Relaxed structures: C2/m Ta2Te3(20-1) on P4/mmm K2PdCl4(100)

3 cells of Ta2Te3(20-1) on 4 of K2PdCl4(100), with [010] along [012]; the film is strained by +3.7% and −0.1% in the plane and −1.2% along its normal. The learned potential PET-MAD placed the film on the substrate, for up to three pairs of terminations. DFT then relaxed up to 6 Å on each side of the interface, with the rest of the substrate held and the rest of the film rigid, and the same atoms of each slab alone.

The interface (48 Cl, 24 K, 12 Pd, 24 Ta and 36 Te atoms), relaxed in r2SCAN+rVV10:
144
Lattice="-8.0222 7.0043 0 -8.0222 -7.0043 0 0 0 48" pbc="T T F"
K -10.03 0 6.829
K -2.008 0 6.829
Cl -8.023 -5.348 8.316
Cl -12.04 -1.653 8.314
Cl -8.03 -1.656 8.315
Cl -4.018 -1.653 8.314
Cl -12.031 1.66 8.318
Cl -8.023 1.656 8.316
Cl -4.009 1.66 8.318
Cl -8.03 5.348 8.315
K -6.017 -3.5 9.932
Pd -16.029 0.001 9.943
Pd -12.047 0.002 9.943
Pd -8.006 0.001 9.943
Pd -4.025 0.002 9.943
K -6.017 3.504 9.932
K -10.031 -3.498 10.013
K -10.031 3.506 10.013
Cl -8.007 -5.367 11.588
Cl -12.049 -1.636 11.588
Cl -8.008 -1.637 11.589
Cl -4.026 -1.636 11.588
Cl -12.047 1.638 11.589
Cl -8.007 1.637 11.588
Cl -4.025 1.638 11.589
Cl -8.008 5.367 11.589
K -14.039 0 13.44
K -10.028 0 13.44
K -6.017 0 13.44
K -2.006 0 13.44
Cl -8.022 -5.367 15.305
Cl -12.033 -1.637 15.305
Cl -8.022 -1.637 15.305
Cl -4.011 -1.637 15.305
Cl -12.033 1.637 15.305
Cl -8.022 1.637 15.305
Cl -4.011 1.637 15.305
Cl -8.022 5.367 15.305
K -10.028 -3.502 16.942
K -6.017 -3.502 16.942
Pd -12.033 0 16.942
Pd -8.022 0 16.942
Pd -4.011 0 16.942
Pd 0 0 16.942
K -10.028 3.502 16.942
K -6.017 3.502 16.942
Cl -8.022 -5.367 18.579
Cl -12.033 -1.637 18.579
Cl -8.022 -1.637 18.579
Cl -4.011 -1.637 18.579
Cl -12.033 1.637 18.579
Cl -8.022 1.637 18.579
Cl -4.011 1.637 18.579
Cl -8.022 5.367 18.579
K -14.039 0 20.445
K -10.028 0 20.445
K -6.017 0 20.445
K -2.006 0 20.445
Cl -8.023 -5.365 22.302
Cl -12.036 -1.662 22.285
Cl -8.029 -1.615 22.316
Cl -4.01 -1.643 22.318
Cl -12.024 1.615 22.289
Cl -8.015 1.649 22.313
Cl -4.006 1.612 22.336
Cl -8.026 5.38 22.316
K -10.03 -3.505 23.902
K -6.015 -3.508 23.938
Pd -11.959 -0.026 23.925
K -10.02 3.498 23.895
Pd -8.087 0.017 23.959
Pd -3.94 -0.023 23.975
Pd -0.072 0.014 23.954
K -6.013 3.502 23.964
Cl -11.915 1.632 25.535
Cl -8.111 -5.317 25.566
Cl -11.939 -1.673 25.563
Cl -3.923 -1.698 25.591
Cl -8.123 -1.645 25.57
Cl -3.897 1.638 25.598
Cl -8.098 1.672 25.596
Cl -8.14 5.356 25.578
K -14.054 0.005 26.82
K -5.995 -0.016 26.852
Te -7.126 -2.453 29.099
Te -9.786 -0.074 29.062
Te -12.44 2.293 29.097
Te -7.891 -6.156 29.826
Te -10.561 -3.821 29.803
Te -13.23 -1.499 29.84
Te -3.428 -0.687 29.845
Te -8.777 3.984 29.85
Te -6.105 1.673 29.88
Ta -5.126 -2.818 31.019
Ta -7.811 -0.497 30.996
Ta -10.467 1.84 30.997
Ta -8.132 -3.662 31.368
Ta -10.779 -1.331 31.354
Ta -13.47 1.009 31.361
Ta -2.068 0.978 31.664
Ta -4.713 3.303 31.675
Ta -7.412 5.646 31.67
Ta -10.408 4.807 31.944
Ta -5.059 0.128 31.95
Ta -7.743 2.469 31.956
Te -6.736 -1.968 33.105
Te -9.402 0.364 33.099
Te -12.072 2.694 33.098
Te -7.647 -5.885 33.207
Te -10.319 -3.548 33.21
Te -12.989 -1.211 33.205
Te -3.107 -0.315 33.883
Te -5.781 2.02 33.883
Te -8.455 4.354 33.883
Te -6.051 -3.913 36.276
Te -8.725 -1.579 36.276
Te -11.399 0.756 36.276
Te -9.523 -5.363 36.977
Te -12.197 -3.028 36.977
Te -14.871 -0.693 36.977
Te -5.064 0.07 37.127
Te -7.738 2.405 37.127
Te -10.412 4.74 37.127
Ta -6.746 -1.99 38.172
Ta -9.42 0.345 38.172
Ta -12.094 2.68 38.172
Ta -7.08 -5.231 38.513
Ta -9.754 -2.896 38.513
Ta -12.428 -0.562 38.513
Ta -0.99 -0.514 38.853
Ta -3.664 1.82 38.853
Ta -6.338 4.155 38.853
Ta -3.992 -1.415 39.24
Ta -6.667 0.92 39.24
Ta -9.341 3.255 39.24
Te -5.688 -3.487 40.285
Te -8.362 -1.153 40.285
Te -11.036 1.182 40.285
Te -9.245 -5.053 40.392
Te -11.919 -2.718 40.392
Te -14.593 -0.384 40.392
Te -4.67 0.531 41.131
Te -7.344 2.866 41.131
Te -10.018 5.2 41.131

The strained slab of C2/m Ta2Te3(20-1) alone (24 Ta and 36 Te atoms), relaxed in r2SCAN+rVV10:
60
Lattice="-8.0222 7.0043 0 -8.0222 -7.0043 0 0 0 25.6" pbc="T T F"
Te -7.091 -2.404 6.812
Te -9.764 -0.07 6.812
Te -12.438 2.265 6.812
Te -7.871 -6.151 7.531
Te -10.545 -3.816 7.531
Te -13.219 -1.482 7.531
Te -3.416 -0.692 7.578
Te -6.09 1.643 7.579
Te -8.764 3.978 7.579
Ta -5.113 -2.827 8.732
Ta -7.787 -0.491 8.733
Ta -10.461 1.844 8.732
Ta -8.106 -3.66 9.077
Ta -10.78 -1.325 9.078
Ta -13.454 1.008 9.078
Ta -2.042 0.976 9.381
Ta -4.715 3.31 9.382
Ta -7.39 5.645 9.382
Ta -5.041 0.133 9.672
Ta -7.716 2.469 9.672
Ta -10.39 4.804 9.672
Te -6.715 -1.972 10.826
Te -9.39 0.364 10.826
Te -12.064 2.698 10.826
Te -7.63 -5.88 10.919
Te -10.304 -3.546 10.919
Te -12.979 -1.212 10.919
Te -3.082 -0.31 11.603
Te -5.756 2.025 11.603
Te -8.43 4.36 11.603
Te -6.025 -3.908 13.996
Te -8.699 -1.573 13.996
Te -11.373 0.761 13.996
Te -9.498 -5.357 14.698
Te -12.172 -3.022 14.698
Te -14.846 -0.688 14.698
Te -5.039 0.076 14.848
Te -7.713 2.41 14.848
Te -10.387 4.745 14.848
Ta -6.72 -1.984 15.892
Ta -9.394 0.35 15.892
Ta -12.068 2.685 15.892
Ta -7.054 -5.226 16.233
Ta -9.729 -2.891 16.233
Ta -12.403 -0.556 16.233
Ta -0.965 -0.509 16.573
Ta -3.639 1.826 16.573
Ta -6.313 4.16 16.573
Ta -3.967 -1.409 16.96
Ta -6.641 0.925 16.96
Ta -9.315 3.26 16.96
Te -5.662 -3.482 18.005
Te -8.336 -1.147 18.005
Te -11.011 1.187 18.005
Te -9.22 -5.048 18.113
Te -11.894 -2.713 18.113
Te -14.568 -0.378 18.113
Te -4.644 0.536 18.851
Te -7.319 2.871 18.851
Te -9.993 5.206 18.851
